Relaxed surfaces of ScOF (P21/c)

Miller indices refer to the conventional cell with roughly a = 5.2 Å, b = 5.1 Å, c = 5.2 Å, beta = 99.7°. A slab's termination, or an adsorbate's site, needn't be the most stable one. Unless it was free, the lattice is the bulk crystal's, which may come from another functional.

A (100) slab (8 F, 8 O and 8 Sc atoms), relaxed in r2SCAN:
24
Lattice="5.1462 0 0 0 5.2364 0 0 0 24.4971" pbc="T T F"
F 1.343 2.215 7.525
F 1.23 4.833 7.525
Sc 2.308 0.857 8.766
Sc 0.265 3.475 8.766
O 3.865 2.179 9.391
O 3.854 4.797 9.391
O 1.266 2.149 10.044
O 1.307 4.767 10.044
Sc 4.949 0.825 10.678
Sc 2.77 3.443 10.678
F 3.453 1.744 11.92
F 4.266 4.362 11.92
F 0.88 0.875 12.577
F 1.693 3.493 12.577
Sc 2.376 1.793 13.819
Sc 0.197 4.412 13.819
O 3.839 0.469 14.453
O 3.881 3.087 14.453
O 1.292 0.439 15.106
O 1.281 3.057 15.106
Sc 4.881 1.761 15.731
Sc 2.838 4.379 15.731
F 3.916 0.403 16.972
F 3.803 3.021 16.972

A (11-1) slab (16 F, 16 O and 16 Sc atoms), relaxed in r2SCAN:
48
Lattice="6.7021 0 0 -3.2974 6.5047 0 0 0 26.7962" pbc="T T F"
F 0.226 3.928 7.551
O 3.262 3.099 7.842
O -1.528 6.247 7.93
Sc -1.702 4.216 8.321
F 5.412 1.942 8.402
Sc 3.199 1.176 8.476
F 1.414 6.093 8.562
Sc 0.078 0.464 8.926
Sc 1.764 3.928 8.953
O 1.485 1.894 9.362
O 3.542 5.001 9.565
F -0.429 4.238 9.963
F 3.678 1.4 10.549
O -0.232 0.715 10.952
O 1.816 3.818 11.115
Sc 1.559 1.78 11.448
Sc 3.249 5.218 11.602
F -1.356 6.125 11.707
F 4.622 3.647 11.992
Sc 0.035 4.549 12.035
Sc 5.041 1.515 12.212
O 1.462 5.97 12.501
O 0.133 2.566 12.697
F 2.957 1.814 13.028
F 3.637 5.533 13.768
O -0.24 4.781 14.099
O 5.133 1.378 14.295
Sc 1.554 5.832 14.584
Sc -0.142 2.799 14.762
F 1.973 3.7 14.804
F 1.249 1.223 15.089
Sc 3.346 2.13 15.194
Sc -1.666 5.568 15.348
O 4.778 3.529 15.682
O 3.422 0.128 15.844
F 2.916 5.948 16.248
F 0.322 3.109 16.833
O 3.052 2.346 17.231
O -1.592 5.453 17.434
Sc 4.831 3.419 17.843
Sc 3.112 0.379 17.87
F 5.181 1.254 18.234
Sc 3.396 6.172 18.32
F 1.182 5.406 18.394
Sc 1.595 3.131 18.476
O 1.42 1.1 18.866
O 3.332 4.248 18.954
F -0.334 3.42 19.246

A (111) slab (16 F, 16 O and 16 Sc atoms), relaxed in r2SCAN:
48
Lattice="7.2928 0 0 3.0004 6.7008 0 0 0 25.7374" pbc="T T F"
F 6.984 3.433 7.582
O 2.665 4.086 7.862
O 1.334 0.713 8.033
F 4.757 1.675 8.024
Sc 6.846 1.638 8.638
Sc 2.776 2.163 8.559
Sc 3.959 5.492 8.694
Sc 8.202 4.657 8.791
F 6.076 5.364 9.16
O 9.458 6.315 9.16
O 8.391 2.803 9.607
F 3.997 3.581 9.926
F 3.295 1.116 10.314
O 6.242 1.803 10.606
F 4.168 6.11 10.786
O 8.021 5.038 10.888
Sc 9.373 6.549 11.317
Sc 6.224 5.951 11.427
Sc 7.699 3.063 11.521
Sc 4.53 2.474 11.607
O 5.88 3.984 12.018
F 2.442 2.926 12.121
O 4.702 0.503 12.346
F 7.607 1.225 12.689
F 2.687 5.476 13.048
O 5.591 6.197 13.392
F 7.851 3.775 13.616
O 4.413 2.717 13.719
Sc 5.763 4.226 14.13
Sc 2.595 3.638 14.217
Sc 4.069 0.75 14.311
Sc 0.92 0.152 14.421
O 2.273 1.663 14.849
F 6.125 0.591 14.951
O 4.051 4.898 15.131
F 6.998 5.585 15.423
F 6.297 3.12 15.811
O 1.903 3.898 16.13
O 0.835 0.386 16.577
F 4.217 1.337 16.578
Sc 2.092 2.044 16.947
Sc 6.334 1.209 17.044
Sc 3.447 5.063 17.099
Sc 7.517 4.538 17.178
F 5.536 5.026 17.713
O 8.959 5.987 17.705
O 7.628 2.615 17.876
F 3.309 3.268 18.156
